Relaxed structures: amorphous Si71B29 oxynitride with 30% N

A learned potential made each cell by melting and quenching, and DFT then relaxed it at 0 K.

A cell of the glass, with its volume free (B11N19O44Si28), relaxed in r2SCAN+rVV10:
102
Lattice="11.2013 0 0 0 11.2013 0 0 0 11.2013" pbc="T T T"
O 10.694 2.103 0.059
O 3.205 1.609 0.382
Si 2.902 0.043 0.641
O 8.083 7.253 0.598
B 4.616 7.542 0.728
N 8.506 2.79 0.937
O 1.347 0.089 1.139
O 2.316 4.916 1.103
O 3.348 7.393 1.235
B 7.02 7.865 1.213
Si 0.717 5.292 1.252
Si 0.25 10.13 1.318
Si 10.208 2.779 1.491
N 5.791 7.132 1.464
O 7.202 9.177 1.471
O 3.833 10.591 1.819
O 11.075 4.059 1.857
O 1.137 8.925 1.927
O 7.542 0.449 1.993
Si 2.813 6.145 2.103
O 10.16 10.319 2.297
Si 8.167 1.878 2.351
N 1.102 6.41 2.532
B 4.768 11.123 2.647
Si 7.205 10.231 2.679
O 4.823 1.269 2.807
O 9.793 1.898 2.817
Si 5.713 6.364 2.987
N 4.071 5.833 3.212
Si 0.817 7.964 3.175
O 6.804 5.2 3.3
O 5.701 10.332 3.29
B 9.73 9.616 3.414
N 7.205 2.65 3.498
O 4.598 3.578 3.729
Si 5.522 2.295 3.822
N 8.366 9.832 3.865
O 6.264 7.53 3.986
N 10.645 8.677 4.012
B 3.903 4.669 4.073
Si 7.749 4.192 4.187
N 9.338 4.738 4.352
O 1.583 7.874 4.654
O 3.07 4.644 5.128
Si 10.481 5.337 5.278
O 5.513 1.761 5.363
Si 0.178 8.178 5.498
Si 7.947 10.118 5.503
O 7.731 0.539 5.581
Si 6.285 7.518 5.596
N 7.29 3.727 5.809
O 0.642 4.682 5.837
O 10.554 6.822 5.926
Si 7.004 1.968 6.008
O 4.733 7.274 5.967
O 6.856 8.997 6.01
O 7.068 6.185 6.173
O 10.794 0.68 6.43
Si 2.156 5.016 6.394
O 9.222 9.777 6.442
B 7.458 4.914 6.636
O 2.392 6.583 6.846
N 0.456 9.173 6.9
B 11.047 1.924 6.968
O 9.995 2.81 7.147
Si 10.498 10.46 7.13
O 1.104 2.235 7.289
Si 3.846 7.213 7.318
O 7.006 1.685 7.623
N 2.641 4.072 7.742
N 8.245 4.908 7.859
O 5.343 3.607 8.016
B 1.24 8.835 8.013
B 2.106 2.76 8.057
N 4.44 8.565 8.236
Si 9.422 3.731 8.35
N 4.489 6.081 8.471
Si 5.899 2.22 8.616
Si 4.072 4.478 8.654
O 10.343 10.728 8.701
B 8.166 6.04 8.756
O 2.612 1.975 9.047
N 1.926 8.567 9.063
O 10.648 4.462 9.161
N 7.086 6.978 9.185
Si 5.402 7.363 9.196
O 8.706 2.741 9.415
N 9.337 6.41 9.579
Si 3.479 8.977 9.657
N 5.245 1.477 9.858
O 8.592 9.124 9.889
B 10.434 5.574 9.965
Si 9.633 10.327 10.096
Si 3.778 2.227 10.21
O 3.905 3.883 10.163
Si 8.325 7.587 10.243
O 3.19 10.347 10.516
O 8.78 0.398 10.588
N 4.688 8.058 10.601
Si 9.093 1.968 10.768
O 11.19 5.804 11.094
O 10.792 9.817 11.085

A cell of the glass, with its volume free (B11N19O44Si28), relaxed in r2SCAN+rVV10:
102
Lattice="10.8599 0 0 0 10.8599 0 0 0 10.8599" pbc="T T T"
O 5.418 1.095 0.214
O 7.949 1.92 0.177
Si 7.964 6.778 0.319
N 5.339 9.428 0.313
B 4.674 10.807 0.336
O 2.279 5.116 0.499
N 8.38 8.449 0.508
O 3.37 0.123 0.706
O 9.205 3.74 0.7
B 0.658 10.19 0.724
O 0.33 8.915 1.203
O 2.303 2.545 1.302
O 8.046 5.893 1.637
Si 2.336 0.952 1.668
B 5.725 9.36 1.675
O 0.876 0.287 1.766
Si 2.384 4.098 1.787
B 8.044 8.687 1.932
Si 8.34 4.348 1.976
O 10.562 6.608 2.198
N 6.655 8.44 2.265
O 6.87 3.794 2.437
Si 10.579 8.23 2.487
O 5.244 10.352 2.516
N 3.782 4.299 2.775
O 1.167 4.49 2.81
N 9.03 8.864 2.97
O 5.244 2.01 3.146
Si 5.403 3.62 3.136
O 9.409 4.372 3.196
Si 10.711 5.343 3.219
N 2.895 0.667 3.309
Si 4.606 0.565 3.498
Si 6.322 8.138 3.906
O 0.634 8.316 3.85
O 4.728 8.099 4.2
O 6.951 6.669 4.276
Si 3.596 4.767 4.455
Si 8.688 9.486 4.615
Si 1.885 0.576 4.661
N 5.298 4.425 4.677
O 10.82 5.959 4.732
N 6.96 9.444 4.797
N 9.238 0.17 4.894
O 0.848 1.838 4.903
O 3.131 6.262 4.9
N 4.963 0.222 5.145
Si 0.02 7.542 5.135
O 2.575 3.877 5.388
Si 6.335 5.6 5.355
Si 4.138 7.384 5.543
O 1.541 10.099 5.454
B 6.236 10.425 5.555
N 9.385 8.31 5.669
O 2.898 1.376 5.866
B 9.184 0.795 6.024
Si 1.736 2.677 6.006
B 4.266 1.082 6.063
O 7.548 4.889 6.126
O 5.357 6.556 6.279
N 3.465 8.487 6.603
N 0.68 7.798 6.727
Si 1.835 9.069 6.716
O 6.735 10.792 6.787
O 9.118 1.413 7.158
O 4.75 1.606 7.181
Si 9.868 7.881 7.269
O 1.067 2.846 7.439
O 9.685 4.065 7.476
Si 8.421 5.046 7.469
O 9.104 6.496 7.51
Si 5.815 0.611 7.937
O 0.144 0.097 8.063
Si 3.751 9.091 8.228
N 2.176 9.743 8.244
Si 10.756 3.409 8.492
O 4.867 10.281 8.541
Si 9.647 0.809 8.68
O 7.423 4.795 8.712
O 6.537 1.682 8.857
O 4.786 5.31 8.887
O 2.623 6.075 8.863
B 3.944 6.388 8.94
O 9.773 8.303 8.968
B 1.091 10.409 8.987
N 4.37 7.766 9.125
O 7.048 8.582 9.094
O 0.636 4.463 9.427
N 8.555 10.74 9.416
N 9.907 2.327 9.528
Si 6.159 5.073 9.692
B 10.186 7.134 9.814
Si 8.391 9.218 9.801
Si 1.567 5.626 9.986
Si 5.771 8.125 10.032
O 0.618 6.957 10.063
O 9.194 6.308 10.197
N 0.865 10.513 10.304
Si 6.484 2.094 10.413
O 6.031 3.674 10.542
N 6.383 6.551 10.566
B 9.073 2.659 10.697

A cell of the glass, with its volume free (B12N18O43Si26), relaxed in r2SCAN+rVV10:
99
Lattice="10.7811 0 0 0 10.7811 0 0 0 10.7811" pbc="T T T"
Si 3.872 10.744 0.029
O 4.132 1.555 0.063
O 7.501 9.567 0.336
B 1.12 4.436 0.366
B 4.682 2.673 0.616
Si 1.266 7.604 0.592
N 0.277 9.104 0.637
Si 8.335 0.059 0.803
N 1.115 5.809 0.907
Si 4.872 5.341 1.04
O 7.388 1.305 1.122
B 1.128 2.049 1.159
O 1.181 3.425 1.331
O 3.26 10.167 1.43
O 5.264 2.576 1.873
N 6.308 5.475 2.018
O 3.641 5.361 2.07
N 2.154 7.716 2.07
O 9.183 10.45 2.12
Si 10.307 9.28 2.21
O 1.375 1.307 2.304
Si 6.774 2.205 2.325
Si 2.181 5.998 2.293
O 7.756 3.488 2.391
O 4.719 8.256 2.378
B 7.549 4.824 2.453
Si 3.254 8.927 2.501
O 6.934 7.791 2.603
O 9.685 7.89 2.688
B 5.944 8.714 2.755
B 6.356 6.572 2.992
O 8.547 5.583 3.065
O 6.14 9.934 3.273
O 0.502 9.871 3.377
Si 0.814 0.645 3.648
O 1.817 5.441 3.745
O 6.76 1.489 3.767
Si 9.192 6.868 3.839
O 3.097 9.364 4.063
O 10.346 1.503 4.192
N 6.077 6.5 4.37
Si 6.172 0.182 4.511
O 10.525 6.621 4.728
O 10.593 4.104 4.818
Si 0.761 5.403 4.948
O 1.874 0.631 4.969
O 8.181 7.352 5.029
O 4.663 0.323 5.129
Si 3.201 10.42 5.281
Si 10.47 2.603 5.387
B 7.043 6.633 5.393
N 3.117 2.77 5.732
O 5.948 3.038 5.74
O 7.119 10.41 5.706
O 4.21 5.154 5.979
Si 4.452 3.552 6.234
Si 1.745 2.204 6.327
O 9.156 2.463 6.299
O 1.552 5.441 6.37
O 3.078 7.506 6.488
O 6.954 6.138 6.663
Si 3.061 5.897 6.839
N 2.907 9.92 6.929
Si 7.596 10.685 7.237
Si 6.488 2.804 7.292
B 3.357 8.555 7.317
O 9.214 10.608 7.351
O 6.962 1.323 7.649
B 9.074 3.017 7.589
N 7.819 3.755 7.775
N 4.965 3.305 7.921
N 9.85 8.338 7.893
B 10.087 9.705 7.933
N 1.745 1.682 7.985
Si 7.459 5.377 8
B 9.362 7.219 8.214
Si 2.046 10.747 8.238
O 6.947 9.73 8.365
N 10.064 2.777 8.512
N 3.442 5.607 8.514
O 8.868 6.06 8.533
O 3.995 8.279 8.504
N 0.489 10.182 8.687
Si 4.727 4.494 9.087
N 6.203 5.455 9.138
Si 0.736 2.492 9.262
Si 3.51 7.031 9.487
O 2.821 10.509 9.625
O 6.741 7.692 9.729
O 1.174 3.997 9.836
B 5.947 6.629 9.872
Si 6.547 9.279 9.857
O 2.095 7.643 9.988
Si 0.151 10.555 10.338
O 9.366 0.257 10.362
O 5.173 9.923 10.375
N 0.845 1.408 10.67
N 4.704 6.672 10.677
N 4.658 3.966 10.763

A cell of the glass, with its volume free (B11N19O44Si28), relaxed in r2SCAN+rVV10:
102
Lattice="11.1071 0 0 0 11.1071 0 0 0 11.1071" pbc="T T T"
Si 2.764 1.263 0.064
B 0.837 3.254 0.222
O 3.735 8.57 0.194
O 10.579 3.581 0.255
O 1.848 4.155 0.548
O 6.231 5.995 0.703
O 0.929 8.648 0.8
O 3.64 2.346 0.879
Si 3.448 3.966 0.946
O 2.765 10.963 0.859
Si 7.791 6.458 0.969
O 5.403 10.307 1.11
Si 3.889 9.832 1.196
Si 6.659 0.162 1.367
Si 9.474 3.735 1.453
O 8.293 2.648 1.701
N 8.671 5.252 1.735
O 7.956 10.376 1.725
O 7.932 7.745 1.941
O 10.811 6.636 1.967
Si 0.365 8.049 2.168
O 3.769 4.616 2.412
O 6.379 1.208 2.57
O 5.954 3.798 2.642
Si 8.424 9.122 2.594
N 10.174 9.267 2.615
Si 7.081 2.652 2.836
N 10.461 4.014 2.804
O 3.632 9.605 2.785
Si 9.915 5.624 2.873
B 11.005 10.254 2.956
O 1.789 2.63 3.107
B 4.901 4.499 3.208
N 1.092 10.843 3.186
N 1.467 8.099 3.413
Si 2.286 9.564 3.646
Si 0.469 3.394 3.842
Si 1.477 1.26 3.927
O 7.855 9.183 4.091
O 7.708 2.821 4.306
O 9.875 6.152 4.399
N 0.004 1.884 4.536
O 5.009 5.037 4.472
O 0.888 4.633 4.772
O 3.146 6.743 4.921
O 2.614 0.819 4.984
Si 1.849 7.7 5.115
O 9.354 10.997 5.11
N 2.372 9.381 5.35
Si 11.056 5.748 5.541
Si 8.282 9.818 5.521
B 7.37 3.253 5.585
Si 10.381 0.952 5.746
Si 4.009 5.6 5.673
O 7.959 4.436 6.005
O 3.168 4.258 6.101
N 0.698 7.096 6.106
O 6.983 10.551 6.172
Si 2.131 10.845 6.182
N 6.551 2.522 6.442
N 8.858 8.696 6.586
N 0.578 0.252 6.67
O 10.399 4.879 6.742
O 9.9 1.863 7.027
Si 8.895 4.847 7.249
N 4.493 6.367 7.171
B 8.683 7.592 7.197
O 3.054 0.022 7.467
O 1.253 2.847 7.62
Si 2.61 3.792 7.57
Si 6.344 10.471 7.639
B 6.379 2.074 7.686
O 5.298 9.247 7.706
O 5.434 0.796 7.804
Si 0.255 1.567 7.817
N 8.462 6.408 7.861
O 3.738 2.681 8.042
Si 5.05 7.682 8.162
Si 3.867 1.116 8.296
B 3.386 6.24 8.283
N 2.454 5.21 8.443
O 8.668 3.963 8.577
O 7.418 10.751 8.814
N 6.959 2.336 8.974
O 6.393 7.474 9.044
B 7.423 3.712 9.137
N 3.677 7.402 9.134
Si 7.536 6.382 9.318
Si 7.798 0.991 9.731
N 6.761 4.851 9.735
O 3.588 0.822 9.837
O 1.904 8.903 9.812
Si 11.017 0.897 10.092
N 9.406 1.202 10.083
B 3.081 8.255 10.113
O 0.266 10.468 10.511
O 8.397 6.86 10.61
B 1.022 9.368 10.739
N 1.145 1.868 10.936
B 5.789 5.084 10.856
O 4.541 4.538 10.961
O 6.937 0.893 11.092

A cell of the glass, with its volume free (B11N19O44Si28), relaxed in r2SCAN+rVV10:
102
Lattice="10.9977 0 0 0 10.9977 0 0 0 10.9977" pbc="T T T"
B 10.417 5.722 0.037
Si 7.306 10.894 0.134
O 4.461 5.181 0.183
O 6.131 1.155 0.251
B 1.005 6.724 0.326
O 6.688 6.81 0.292
N 4.033 8.991 0.394
N 6.511 9.364 0.409
O 4.321 2.789 0.616
N 10.562 7.035 0.688
Si 2.516 8.486 0.799
Si 5.93 5.484 0.981
O 8.422 0.635 1.062
B 5.226 9.53 1.102
N 1.321 9.685 1.249
Si 5.818 2.629 1.302
N 6.676 4.023 1.272
O 2.002 7.04 1.543
Si 10.298 6.964 2.337
O 5.149 10.212 2.283
O 5.499 6.28 2.382
O 10.256 10.8 2.514
Si 8.899 0.644 2.627
O 8.786 6.559 2.686
Si 0.414 9.753 2.732
N 5.68 1.84 2.848
B 1.734 6.513 2.863
N 0.488 5.892 3.103
O 10.711 8.354 3.067
Si 6.004 0.195 3.279
O 7.623 10.913 3.317
O 9.401 1.948 3.457
O 2.708 6.859 3.674
Si 5.754 5.971 3.937
B 8.477 5.951 3.875
O 1.373 10.143 3.971
O 5.31 4.407 4.113
Si 5.657 2.847 4.245
O 9.351 5.098 4.446
O 0.321 3.5 4.545
Si 10.967 5.081 4.537
N 7.287 6.291 4.579
O 5.549 10.896 4.795
Si 10.207 2.339 4.856
O 7.096 2.601 4.914
O 4.868 6.947 4.894
O 4.447 2.26 5.219
Si 3.294 6.827 5.172
O 7.055 8.856 5.443
Si 0.982 10.61 5.482
N 10.985 1.022 5.603
O 2.953 5.416 5.823
O 0.385 5.876 5.881
Si 7.521 7.364 5.894
O 9.154 2.906 5.965
B 7.805 3.134 5.96
O 2.667 8.07 5.963
Si 6.087 10 6.026
O 9.137 7.48 6.203
B 3.967 2.77 6.311
N 10.688 9.837 6.352
O 2.359 10.586 6.351
B 10.212 0.213 6.552
O 4.776 9.396 6.731
O 7.122 3.834 6.901
Si 3.19 9.293 6.9
O 6.678 6.965 7.185
Si 9.98 8.513 7.158
O 6.909 10.817 7.153
N 3.487 3.318 7.364
Si 3.171 4.943 7.379
O 9.315 0.634 7.472
Si 0.334 5.97 7.508
O 4.302 5.991 7.934
O 9.989 5.213 8.038
N 0.248 7.657 7.998
O 8.824 9.145 8.13
Si 8.198 10.64 8.113
N 1.697 5.229 8.208
Si 5.759 6.506 8.431
Si 6.895 3.689 8.529
N 2.922 8.873 8.537
N 5.779 2.571 8.936
O 8.403 3.241 9.027
O 6.537 5.213 9.048
Si 1.301 8.571 9.029
Si 9.698 4.133 9.239
O 0.129 3.345 9.45
N 5.592 7.942 9.438
N 4.713 10.808 9.351
Si 4.353 9.213 9.549
O 7.843 0.022 9.628
Si 5.341 1.241 9.656
Si 1.425 4.348 9.66
N 0.56 9.933 9.726
O 2.808 3.732 10.174
O 1.781 7.694 10.457
O 9.361 5.045 10.574
B 6.352 7.977 10.682
N 0.818 5.387 10.847
B 3.89 3.943 10.983
B 0.78 10.007 10.995

A cell of the glass, with its volume free (B11N19O44Si28), relaxed in r2SCAN+rVV10:
102
Lattice="11.2384 0 0 0 11.2384 0 0 0 11.2384" pbc="T T T"
O 4.815 9.235 0.111
N 2.682 2.667 0.203
O 4.975 4.462 0.173
Si 5.78 5.846 0.234
O 7.214 8.291 0.217
O 6.702 11.157 0.27
Si 8.319 11.12 0.415
O 4.184 0.469 0.545
O 7.304 5.637 0.772
Si 3.68 3.892 0.996
Si 5.785 8.402 1.083
O 10.095 7.654 1.163
N 9.34 4.233 1.315
O 2.881 5.225 1.348
Si 1.54 6.126 1.281
O 5.18 6.925 1.339
O 8.872 9.925 1.343
O 8.928 1.127 1.378
Si 3.313 1.496 1.358
O 0.418 5.073 1.814
B 10.333 5.051 1.99
N 4.176 2.734 2.144
Si 8.215 5.317 2.09
N 1.727 7.498 2.183
Si 9.414 8.68 2.228
B 9.84 0.853 2.29
O 5.902 9.264 2.439
O 2.906 0.528 2.664
O 9.591 5.871 2.858
B 5.19 2.275 3.022
N 10.728 0.534 3.166
B 2.447 7.865 3.161
O 8.133 8.262 3.181
O 10.58 9.091 3.233
O 7.153 5.577 3.276
N 5.277 0.854 3.486
B 3.913 0.304 3.579
N 6.089 3.186 3.593
Si 6.781 8.968 3.774
Si 6.029 4.807 4.099
O 4.697 5.73 4.133
Si 10.957 10.398 4.108
N 3.225 8.25 4.227
B 6.414 0.504 4.409
N 7.095 10.462 4.635
O 5.871 8 4.711
O 1.199 10.043 4.703
Si 4.474 7.183 4.832
B 6.585 2.846 4.906
N 3.638 10.973 4.93
O 6.88 1.552 5.227
Si 2.649 9.6 5.199
O 3.664 2.559 5.452
N 9.989 10.418 5.51
N 6.64 4.134 5.593
Si 3.924 1.118 5.872
Si 8.304 10.208 5.912
O 3.959 6.824 6.322
O 8.096 8.621 6.315
O 2.729 9.082 6.755
O 6.726 6.438 6.856
Si 6.831 4.84 7.072
Si 10.286 10.978 7.079
O 4.705 0.705 7.187
N 8.545 11.192 7.294
O 0.11 0.954 7.393
Si 7.859 7.503 7.462
Si 3.389 7.777 7.507
O 9.075 6.425 7.713
O 10.654 9.87 8.243
O 4.715 8.214 8.315
N 6.915 4.091 8.455
O 0.235 5.629 8.541
O 2.416 7.003 8.513
B 0.67 1.247 8.639
O 8.973 2.195 8.612
Si 8.206 0.758 8.729
Si 5.067 1.116 8.705
O 1.588 2.243 8.755
O 6.664 1.239 8.914
B 5.758 7.643 8.932
N 7.178 8.217 8.856
Si 9.948 5.935 9.019
O 4.149 2.37 9.175
Si 8.187 3.473 9.277
Si 1.577 5.927 9.407
O 4.786 10.97 9.486
O 2.474 4.562 9.595
Si 2.691 2.926 9.731
O 0.365 0.513 9.758
Si 10.583 10.465 9.766
N 9.354 4.614 9.887
O 9.916 7.312 9.883
N 5.94 6.732 10.034
N 8.968 11.09 10.07
B 7.042 7.72 10.214
O 11.199 9.374 10.787
O 7.977 3.064 10.879
N 1.067 6.655 10.921
Si 10.953 7.775 11.027
Si 5.188 10.767 11.026
B 8.981 3.992 11.185
